Relaxed crystal structures

In2Se2S (I41md), relaxed in HSEsol:
{"group": "I4_1md", "cell": {"a": 7.399, "c": 12.05}, "sites": [["In", "8b", 0, 0.2381, 0], ["Se", "8b", 0, 0.242, 0.2141], ["S", "4a", 0, 0, 0.6338]]}

In31AsSe32S16 (Cm), relaxed in HSEsol:
{"group": "Cm", "cell": {"a": 28.043, "b": 14.796, "c": 14.821, "beta": 121.54}, "sites": [["In", "2a", 0, 0, 0], ["In", "2a", 0.0009, 0, 0.501], ["In", "2a", 0.0024, 0, 0.2406], ["In", "2a", 0.0036, 0, 0.7421], ["In", "2a", 0.5, 0, 0.9732], ["In", "2a", 0.5085, 0, 0.2133], ["In", "2a", 0.5096, 0, 0.7249], ["In", "4b", 0.1194, 0.3791, 0.4781], ["In", "4b", 0.1259, 0.1189, 0.4916], ["In", "4b", 0.1275, 0.1192, 0.9954], ["In", "4b", 0.1302, 0.3806, 0.9877], ["In", "4b", 0.2472, 0.2506, 0.7419], ["In", "4b", 0.2517, 0.2525, 0.2456], ["In", "4b", 0.2521, 0.2533, 0.5079], ["In", "4b", 0.2553, 0.2436, 0.011], ["In", "4b", 0.376, 0.369, 0.0041], ["In", "4b", 0.377, 0.3699, 0.5009], ["In", "4b", 0.378, 0.1314, 0.9874], ["In", "4b", 0.3822, 0.1335, 0.5061], ["As", "2a", 0.485, 0, 0.4673], ["Se", "2a", 0.1076, 0, 0.1038], ["Se", "2a", 0.1085, 0, 0.6037], ["Se", "2a", 0.1104, 0, 0.3472], ["Se", "2a", 0.1116, 0, 0.8505], ["Se", "2a", 0.5869, 0, 0.57], ["Se", "2a", 0.6077, 0, 0.0916], ["Se", "2a", 0.615, 0, 0.3432], ["Se", "2a", 0.6174, 0, 0.8447], ["Se", "4b", 0.2269, 0.3795, 0.6039], ["Se", "4b", 0.2335, 0.1228, 0.6065], ["Se", "4b", 0.2352, 0.1199, 0.1136], ["Se", "4b", 0.2378, 0.3775, 0.1071], ["Se", "4b", 0.3551, 0.26, 0.8475], ["Se", "4b", 0.3594, 0.2522, 0.3546], ["Se", "4b", 0.36, 0.251, 0.6128], ["Se", "4b", 0.363, 0.2395, 0.1113], ["Se", "4b", 0.4837, 0.3711, 0.1036], ["Se", "4b", 0.4849, 0.3712, 0.605], ["Se", "4b", 0.4856, 0.1308, 0.0775], ["Se", "4b", 0.4895, 0.1361, 0.598], ["S", "2a", 0.3201, 0, 0.9217], ["S", "2a", 0.3261, 0, 0.4418], ["S", "2a", 0.445, 0, 0.7857], ["S", "2a", 0.4518, 0, 0.2905], ["S", "2a", 0.8181, 0, 0.4457], ["S", "2a", 0.8183, 0, 0.9619], ["S", "2a", 0.9432, 0, 0.3122], ["S", "2a", 0.9433, 0, 0.8112], ["S", "4b", 0.0637, 0.2455, 0.4225], ["S", "4b", 0.0703, 0.2512, 0.9308], ["S", "4b", 0.1927, 0.2432, 0.8227], ["S", "4b", 0.1934, 0.2571, 0.3191]]}

In32PoSe32S15 (Imm2), relaxed in HSEsol:
{"group": "Imm2", "cell": {"a": 14.814, "b": 14.867, "c": 24.022}, "sites": [["In", "4c", 0.1189, 0, 0], ["In", "4c", 0.1192, 0, 0.496], ["In", "4c", 0.3809, 0, 0.0008], ["In", "4c", 0.381, 0, 0.4981], ["In", "4d", 0, 0.1309, 0.8747], ["In", "4d", 0, 0.1368, 0.3707], ["In", "4d", 0, 0.369, 0.8736], ["In", "4d", 0, 0.3719, 0.3752], ["In", "8e", 0.1306, 0.2494, 0.7488], ["In", "8e", 0.132, 0.2526, 0.2503], ["In", "8e", 0.2492, 0.119, 0.6229], ["In", "8e", 0.2496, 0.1191, 0.1253], ["Po", "2a", 0, 0, 0.2916], ["Se", "4c", 0.1211, 0, 0.1075], ["Se", "4c", 0.1212, 0, 0.6037], ["Se", "4c", 0.3783, 0, 0.1081], ["Se", "4c", 0.378, 0, 0.6055], ["Se", "4d", 0, 0.1282, 0.4783], ["Se", "4d", 0, 0.1285, 0.9821], ["Se", "4d", 0, 0.3715, 0.981], ["Se", "4d", 0, 0.3719, 0.4826], ["Se", "8e", 0.1284, 0.2497, 0.8563], ["Se", "8e", 0.1303, 0.256, 0.3576], ["Se", "8e", 0.2487, 0.1204, 0.7304], ["Se", "8e", 0.2497, 0.1225, 0.2327], ["S", "2a", 0, 0, 0.8167], ["S", "2b", 0, 0.5, 0.3154], ["S", "2b", 0, 0.5, 0.8157], ["S", "4c", 0.2503, 0, 0.9422], ["S", "4c", 0.2513, 0, 0.4389], ["S", "4d", 0, 0.2442, 0.193], ["S", "4d", 0, 0.2499, 0.6903], ["S", "8e", 0.2498, 0.2487, 0.0661]]}

YIn31Se32S16 (Cm), relaxed in HSEsol:
{"group": "Cm", "cell": {"a": 28.255, "b": 14.795, "c": 14.827, "beta": 121.16}, "sites": [["Y", "2a", 0, 0, 0], ["In", "2a", 0.001, 0, 0.4956], ["In", "2a", 0.001, 0, 0.7307], ["In", "2a", 0.0039, 0, 0.2412], ["In", "2a", 0.5014, 0, 0.486], ["In", "2a", 0.5015, 0, 0.7241], ["In", "2a", 0.5015, 0, 0.2241], ["In", "2a", 0.5023, 0, 0.9866], ["In", "4b", 0.1257, 0.1309, 0.739], ["In", "4b", 0.1263, 0.3689, 0.7303], ["In", "4b", 0.127, 0.3691, 0.2302], ["In", "4b", 0.1275, 0.1322, 0.2449], ["In", "4b", 0.2508, 0.2486, 0.7268], ["In", "4b", 0.2514, 0.2517, 0.9892], ["In", "4b", 0.2515, 0.2476, 0.2277], ["In", "4b", 0.2526, 0.2517, 0.4902], ["In", "4b", 0.3745, 0.3817, 0.7342], ["In", "4b", 0.3765, 0.119, 0.2325], ["In", "4b", 0.3765, 0.3805, 0.2371], ["In", "4b", 0.3768, 0.1194, 0.7337], ["Se", "2a", 0.3949, 0, 0.1219], ["Se", "2a", 0.3945, 0, 0.3791], ["Se", "2a", 0.3948, 0, 0.6228], ["Se", "2a", 0.3953, 0, 0.8802], ["Se", "2a", 0.8875, 0, 0.877], ["Se", "2a", 0.8942, 0, 0.3834], ["Se", "2a", 0.8941, 0, 0.625], ["Se", "2a", 0.8971, 0, 0.1301], ["Se", "4b", 0.0189, 0.1299, 0.6311], ["Se", "4b", 0.0202, 0.3713, 0.1233], ["Se", "4b", 0.0195, 0.3711, 0.623], ["Se", "4b", 0.0211, 0.1338, 0.1457], ["Se", "4b", 0.1442, 0.2449, 0.6241], ["Se", "4b", 0.1449, 0.2431, 0.1258], ["Se", "4b", 0.1445, 0.2548, 0.8814], ["Se", "4b", 0.146, 0.2577, 0.384], ["Se", "4b", 0.2681, 0.3789, 0.626], ["Se", "4b", 0.2697, 0.121, 0.1246], ["Se", "4b", 0.27, 0.1214, 0.6255], ["Se", "4b", 0.2697, 0.3785, 0.1286], ["S", "2a", 0.0585, 0, 0.9168], ["S", "2a", 0.0616, 0, 0.4283], ["S", "2a", 0.1834, 0, 0.8], ["S", "2a", 0.1841, 0, 0.3055], ["S", "2a", 0.5592, 0, 0.412], ["S", "2a", 0.5597, 0, 0.9119], ["S", "2a", 0.6845, 0, 0.2776], ["S", "2a", 0.6838, 0, 0.7813], ["S", "4b", 0.3089, 0.2505, 0.9146], ["S", "4b", 0.3099, 0.2487, 0.4154], ["S", "4b", 0.4344, 0.2497, 0.2931], ["S", "4b", 0.4336, 0.2518, 0.7928]]}

In31PSe32S16 (Cm), relaxed in HSEsol:
{"group": "Cm", "cell": {"a": 27.963, "b": 14.796, "c": 14.79, "beta": 121.35}, "sites": [["In", "2a", 0, 0, 0], ["In", "2a", 0.0001, 0, 0.4928], ["In", "2a", 0.0094, 0, 0.2417], ["In", "2a", 0.5057, 0, 0.4737], ["In", "2a", 0.5071, 0, 0.9751], ["In", "2a", 0.509, 0, 0.7149], ["In", "2a", 0.5097, 0, 0.2162], ["In", "4b", 0.1262, 0.1329, 0.7098], ["In", "4b", 0.1322, 0.1316, 0.2285], ["In", "4b", 0.1324, 0.3698, 0.714], ["In", "4b", 0.1336, 0.3691, 0.2115], ["In", "4b", 0.2545, 0.2436, 0.2035], ["In", "4b", 0.2571, 0.2536, 0.7065], ["In", "4b", 0.2579, 0.2529, 0.9688], ["In", "4b", 0.2627, 0.2499, 0.4729], ["In", "4b", 0.3796, 0.3807, 0.2279], ["In", "4b", 0.3821, 0.1193, 0.2198], ["In", "4b", 0.3837, 0.1188, 0.7241], ["In", "4b", 0.3907, 0.3786, 0.7363], ["P", "2a", 0.0231, 0, 0.7478], ["Se", "2a", 0.3976, 0, 0.3645], ["Se", "2a", 0.399, 0, 0.8686], ["Se", "2a", 0.4012, 0, 0.6119], ["Se", "2a", 0.4021, 0, 0.1114], ["Se", "2a", 0.8921, 0, 0.3705], ["Se", "2a", 0.8937, 0, 0.8699], ["Se", "2a", 0.9018, 0, 0.1228], ["Se", "2a", 0.9261, 0, 0.6482], ["Se", "4b", 0.0191, 0.1364, 0.6181], ["Se", "4b", 0.0243, 0.1304, 0.1362], ["Se", "4b", 0.0244, 0.3709, 0.6105], ["Se", "4b", 0.0259, 0.371, 0.1122], ["Se", "4b", 0.1467, 0.2399, 0.1039], ["Se", "4b", 0.1493, 0.2503, 0.6026], ["Se", "4b", 0.1501, 0.2527, 0.8612], ["Se", "4b", 0.1547, 0.2597, 0.3682], ["Se", "4b", 0.272, 0.3778, 0.1078], ["Se", "4b", 0.2744, 0.1199, 0.1005], ["Se", "4b", 0.2761, 0.1226, 0.6087], ["Se", "4b", 0.2832, 0.3795, 0.6103], ["S", "2a", 0.0524, 0, 0.9096], ["S", "2a", 0.0641, 0, 0.4291], ["S", "2a", 0.183, 0, 0.7718], ["S", "2a", 0.1899, 0, 0.2913], ["S", "2a", 0.5665, 0, 0.4048], ["S", "2a", 0.5666, 0, 0.9038], ["S", "2a", 0.6914, 0, 0.2542], ["S", "2a", 0.6912, 0, 0.7685], ["S", "4b", 0.3164, 0.2584, 0.8951], ["S", "4b", 0.3172, 0.242, 0.3916], ["S", "4b", 0.4395, 0.2512, 0.2838], ["S", "4b", 0.4463, 0.245, 0.7936]]}

In31SbSe32S16 (Cm), relaxed in HSEsol:
{"group": "Cm", "cell": {"a": 28.092, "b": 14.801, "c": 14.867, "beta": 121.85}, "sites": [["In", "2a", 0, 0, 0], ["In", "2a", 0.0011, 0, 0.5014], ["In", "2a", 0.0034, 0, 0.242], ["In", "2a", 0.0046, 0, 0.7429], ["In", "2a", 0.4924, 0, 0.0163], ["In", "2a", 0.4941, 0, 0.5359], ["In", "2a", 0.5049, 0, 0.7749], ["In", "4b", 0.1224, 0.3656, 0.2275], ["In", "4b", 0.1247, 0.3692, 0.7523], ["In", "4b", 0.1271, 0.1297, 0.2414], ["In", "4b", 0.1281, 0.1311, 0.7353], ["In", "4b", 0.2474, 0.2574, 0.728], ["In", "4b", 0.2523, 0.245, 0.2319], ["In", "4b", 0.2525, 0.2481, 0.4948], ["In", "4b", 0.2575, 0.2493, 0.9985], ["In", "4b", 0.3726, 0.1195, 0.7547], ["In", "4b", 0.3764, 0.3809, 0.7473], ["In", "4b", 0.3782, 0.3811, 0.2511], ["In", "4b", 0.3859, 0.1206, 0.2668], ["Sb", "2a", 0.5305, 0, 0.2902], ["Se", "2a", 0.3848, 0, 0.8972], ["Se", "2a", 0.3881, 0, 0.4], ["Se", "2a", 0.3967, 0, 0.654], ["Se", "2a", 0.4207, 0, 0.1803], ["Se", "2a", 0.8919, 0, 0.8916], ["Se", "2a", 0.893, 0, 0.3946], ["Se", "2a", 0.8955, 0, 0.1394], ["Se", "2a", 0.8967, 0, 0.6398], ["Se", "4b", 0.0152, 0.3629, 0.1428], ["Se", "4b", 0.0175, 0.3681, 0.6711], ["Se", "4b", 0.0192, 0.1283, 0.1376], ["Se", "4b", 0.0203, 0.1287, 0.6386], ["Se", "4b", 0.1396, 0.2619, 0.6279], ["Se", "4b", 0.144, 0.2443, 0.1253], ["Se", "4b", 0.1447, 0.2515, 0.3836], ["Se", "4b", 0.1497, 0.239, 0.8926], ["Se", "4b", 0.265, 0.1232, 0.6322], ["Se", "4b", 0.2687, 0.3804, 0.6267], ["Se", "4b", 0.2704, 0.3764, 0.1342], ["Se", "4b", 0.2784, 0.1202, 0.137], ["S", "2a", 0.0606, 0, 0.4311], ["S", "2a", 0.0606, 0, 0.9321], ["S", "2a", 0.1857, 0, 0.7759], ["S", "2a", 0.1866, 0, 0.3027], ["S", "2a", 0.5589, 0, 0.4796], ["S", "2a", 0.5595, 0, 0.9626], ["S", "2a", 0.678, 0, 0.2917], ["S", "2a", 0.683, 0, 0.8225], ["S", "4b", 0.3105, 0.2424, 0.4212], ["S", "4b", 0.311, 0.2573, 0.9163], ["S", "4b", 0.4332, 0.2483, 0.8131], ["S", "4b", 0.4409, 0.2551, 0.3227]]}

BiIn31Se32S16 (Cm), relaxed in HSEsol:
{"group": "Cm", "cell": {"a": 28.145, "b": 14.798, "c": 14.837, "beta": 121.7}, "sites": [["Bi", "2a", 0, 0, 0], ["In", "2a", 0.0236, 0, 0.5308], ["In", "2a", 0.0335, 0, 0.3106], ["In", "2a", 0.0361, 0, 0.7989], ["In", "2a", 0.5256, 0, 0.9933], ["In", "2a", 0.5272, 0, 0.2572], ["In", "2a", 0.5271, 0, 0.4948], ["In", "2a", 0.5304, 0, 0.7592], ["In", "4b", 0.146, 0.1196, 0.2633], ["In", "4b", 0.1506, 0.381, 0.2547], ["In", "4b", 0.1544, 0.3808, 0.7574], ["In", "4b", 0.1557, 0.1194, 0.7746], ["In", "4b", 0.2736, 0.2472, 0.2525], ["In", "4b", 0.2761, 0.2497, 0.4936], ["In", "4b", 0.2775, 0.2454, 0.7578], ["In", "4b", 0.2815, 0.2568, 0], ["In", "4b", 0.4023, 0.1292, 0.7417], ["In", "4b", 0.402, 0.1313, 0.2446], ["In", "4b", 0.4052, 0.3702, 0.2685], ["In", "4b", 0.4087, 0.3617, 0.7615], ["Se", "2a", 0.115, 0, 0.1109], ["Se", "2a", 0.1317, 0, 0.6258], ["Se", "2a", 0.1395, 0, 0.3888], ["Se", "2a", 0.1433, 0, 0.8929], ["Se", "2a", 0.6331, 0, 0.1079], ["Se", "2a", 0.6349, 0, 0.3676], ["Se", "2a", 0.6347, 0, 0.6094], ["Se", "2a", 0.6379, 0, 0.8699], ["Se", "4b", 0.0097, 0.371, 0.3582], ["Se", "4b", 0.0098, 0.3716, 0.8566], ["Se", "4b", 0.0117, 0.1321, 0.4027], ["Se", "4b", 0.0159, 0.1392, 0.8827], ["Se", "4b", 0.2537, 0.1208, 0.3538], ["Se", "4b", 0.2581, 0.3775, 0.3561], ["Se", "4b", 0.262, 0.3795, 0.8564], ["Se", "4b", 0.2631, 0.1222, 0.8689], ["Se", "4b", 0.3809, 0.2382, 0.3603], ["Se", "4b", 0.3842, 0.2569, 0.6026], ["Se", "4b", 0.385, 0.238, 0.8609], ["Se", "4b", 0.389, 0.2628, 0.1135], ["S", "2a", 0.3437, 0, 0.6687], ["S", "2a", 0.345, 0, 0.1695], ["S", "2a", 0.4683, 0, 0.0682], ["S", "2a", 0.4703, 0, 0.5707], ["S", "2a", 0.847, 0, 0.2304], ["S", "2a", 0.8676, 0, 0.7721], ["S", "2a", 0.9621, 0, 0.1293], ["S", "2a", 0.9697, 0, 0.6114], ["S", "4b", 0.09, 0.2531, 0.2055], ["S", "4b", 0.0966, 0.2497, 0.711], ["S", "4b", 0.2189, 0.2467, 0.5688], ["S", "4b", 0.2189, 0.2549, 0.0636]]}

In32TeSe32S15 (Imm2), relaxed in HSEsol:
{"group": "Imm2", "cell": {"a": 14.809, "b": 14.859, "c": 24.05}, "sites": [["In", "4c", 0.1189, 0, 0], ["In", "4c", 0.1193, 0, 0.4969], ["In", "4c", 0.3808, 0, 0.001], ["In", "4c", 0.3809, 0, 0.4989], ["In", "4d", 0, 0.1309, 0.8746], ["In", "4d", 0, 0.1365, 0.3721], ["In", "4d", 0, 0.3691, 0.8743], ["In", "4d", 0, 0.3717, 0.3754], ["In", "8e", 0.1306, 0.2503, 0.7492], ["In", "8e", 0.1316, 0.253, 0.2502], ["In", "8e", 0.2491, 0.1191, 0.1254], ["In", "8e", 0.249, 0.1191, 0.6235], ["Te", "2a", 0, 0, 0.298], ["Se", "4c", 0.1207, 0, 0.1073], ["Se", "4c", 0.1209, 0, 0.6043], ["Se", "4c", 0.378, 0, 0.1082], ["Se", "4c", 0.3778, 0, 0.6061], ["Se", "4d", 0, 0.1283, 0.4793], ["Se", "4d", 0, 0.1285, 0.9819], ["Se", "4d", 0, 0.3714, 0.9815], ["Se", "4d", 0, 0.3718, 0.4827], ["Se", "8e", 0.1285, 0.2499, 0.8565], ["Se", "8e", 0.13, 0.2551, 0.3575], ["Se", "8e", 0.2481, 0.1205, 0.7308], ["Se", "8e", 0.2487, 0.1224, 0.2326], ["S", "2a", 0, 0, 0.8167], ["S", "2b", 0, 0.5, 0.3158], ["S", "2b", 0, 0.5, 0.8164], ["S", "4c", 0.2504, 0, 0.9423], ["S", "4c", 0.2512, 0, 0.4396], ["S", "4d", 0, 0.2492, 0.1926], ["S", "4d", 0, 0.2513, 0.6908], ["S", "8e", 0.2498, 0.249, 0.0665]]}

In31GaSe32S16 (Cm), relaxed in HSEsol:
{"group": "Cm", "cell": {"a": 28.132, "b": 14.782, "c": 14.736, "beta": 121.22}, "sites": [["In", "2a", 0, 0, 0], ["In", "2a", 0.0001, 0, 0.2617], ["In", "2a", 0.0006, 0, 0.7622], ["In", "2a", 0.4984, 0, 0.272], ["In", "2a", 0.5005, 0, 0.0079], ["In", "2a", 0.5, 0, 0.7654], ["In", "2a", 0.9994, 0, 0.4993], ["In", "4b", 0.1245, 0.1311, 0.5051], ["In", "4b", 0.1241, 0.3696, 0.5176], ["In", "4b", 0.1253, 0.131, 0.0071], ["In", "4b", 0.1258, 0.3691, 0.0148], ["In", "4b", 0.25, 0.2475, 0.7654], ["In", "4b", 0.2497, 0.2512, 0.5033], ["In", "4b", 0.2507, 0.2491, 0.2659], ["In", "4b", 0.2505, 0.2518, 0.0043], ["In", "4b", 0.3752, 0.1191, 0.0121], ["In", "4b", 0.375, 0.3807, 0.0077], ["In", "4b", 0.3751, 0.3809, 0.5087], ["In", "4b", 0.3769, 0.1195, 0.5129], ["Ga", "2a", 0.4997, 0, 0.5054], ["Se", "2a", 0.3914, 0, 0.1586], ["Se", "2a", 0.3928, 0, 0.6587], ["Se", "2a", 0.3934, 0, 0.901], ["Se", "2a", 0.3994, 0, 0.4076], ["Se", "2a", 0.8924, 0, 0.3961], ["Se", "2a", 0.8928, 0, 0.1546], ["Se", "2a", 0.8933, 0, 0.6559], ["Se", "2a", 0.893, 0, 0.8961], ["Se", "4b", 0.0173, 0.1296, 0.3978], ["Se", "4b", 0.0166, 0.3751, 0.415], ["Se", "4b", 0.0181, 0.1294, 0.8989], ["Se", "4b", 0.0187, 0.3719, 0.9051], ["Se", "4b", 0.1424, 0.2568, 0.4001], ["Se", "4b", 0.1427, 0.2435, 0.6582], ["Se", "4b", 0.1434, 0.246, 0.1579], ["Se", "4b", 0.1435, 0.2541, 0.8998], ["Se", "4b", 0.268, 0.1205, 0.9046], ["Se", "4b", 0.2679, 0.3794, 0.4014], ["Se", "4b", 0.2679, 0.379, 0.9001], ["Se", "4b", 0.2693, 0.1211, 0.4042], ["S", "2a", 0.0587, 0, 0.1888], ["S", "2a", 0.0586, 0, 0.6881], ["S", "2a", 0.1823, 0, 0.5541], ["S", "2a", 0.1833, 0, 0.0592], ["S", "2a", 0.5534, 0, 0.6807], ["S", "2a", 0.5567, 0, 0.1978], ["S", "2a", 0.6826, 0, 0.5803], ["S", "2a", 0.6838, 0, 0.0784], ["S", "4b", 0.3084, 0.248, 0.6921], ["S", "4b", 0.3093, 0.2516, 0.193], ["S", "4b", 0.4334, 0.25, 0.0684], ["S", "4b", 0.4343, 0.2513, 0.5696]]}

LuIn31Se32S16 (Cm), relaxed in HSEsol:
{"group": "Cm", "cell": {"a": 28.256, "b": 14.798, "c": 14.814, "beta": 121.26}, "sites": [["Lu", "2a", 0, 0, 0], ["In", "2a", 0.001, 0, 0.4949], ["In", "2a", 0.0009, 0, 0.7311], ["In", "2a", 0.0029, 0, 0.2381], ["In", "2a", 0.5012, 0, 0.2223], ["In", "2a", 0.5011, 0, 0.7223], ["In", "2a", 0.5015, 0, 0.4846], ["In", "2a", 0.502, 0, 0.9847], ["In", "4b", 0.1258, 0.1309, 0.7386], ["In", "4b", 0.1263, 0.3689, 0.7293], ["In", "4b", 0.1272, 0.132, 0.243], ["In", "4b", 0.1266, 0.3691, 0.2289], ["In", "4b", 0.2515, 0.2478, 0.2275], ["In", "4b", 0.2509, 0.2482, 0.7268], ["In", "4b", 0.2512, 0.2516, 0.9889], ["In", "4b", 0.252, 0.2522, 0.4896], ["In", "4b", 0.3751, 0.3814, 0.7339], ["In", "4b", 0.3763, 0.119, 0.2313], ["In", "4b", 0.3764, 0.1193, 0.7316], ["In", "4b", 0.3763, 0.3806, 0.2362], ["Se", "2a", 0.3944, 0, 0.1201], ["Se", "2a", 0.3944, 0, 0.6204], ["Se", "2a", 0.3946, 0, 0.378], ["Se", "2a", 0.395, 0, 0.8783], ["Se", "2a", 0.8896, 0, 0.878], ["Se", "2a", 0.8941, 0, 0.3827], ["Se", "2a", 0.8938, 0, 0.6237], ["Se", "2a", 0.8961, 0, 0.128], ["Se", "4b", 0.0189, 0.1295, 0.6311], ["Se", "4b", 0.0194, 0.3711, 0.6214], ["Se", "4b", 0.0204, 0.1329, 0.1413], ["Se", "4b", 0.0197, 0.3713, 0.1214], ["Se", "4b", 0.1442, 0.2446, 0.6235], ["Se", "4b", 0.1443, 0.2551, 0.8807], ["Se", "4b", 0.1447, 0.2433, 0.1246], ["Se", "4b", 0.1453, 0.2575, 0.3824], ["Se", "4b", 0.2684, 0.3789, 0.6268], ["Se", "4b", 0.2695, 0.121, 0.1244], ["Se", "4b", 0.2694, 0.3786, 0.128], ["Se", "4b", 0.2696, 0.1213, 0.6244], ["S", "2a", 0.0574, 0, 0.9182], ["S", "2a", 0.0608, 0, 0.4257], ["S", "2a", 0.184, 0, 0.3054], ["S", "2a", 0.1836, 0, 0.8005], ["S", "2a", 0.5592, 0, 0.4105], ["S", "2a", 0.5595, 0, 0.9104], ["S", "2a", 0.6842, 0, 0.2774], ["S", "2a", 0.6838, 0, 0.7807], ["S", "4b", 0.3089, 0.2497, 0.915], ["S", "4b", 0.3097, 0.2496, 0.4156], ["S", "4b", 0.4343, 0.2498, 0.2917], ["S", "4b", 0.4337, 0.2511, 0.7912]]}
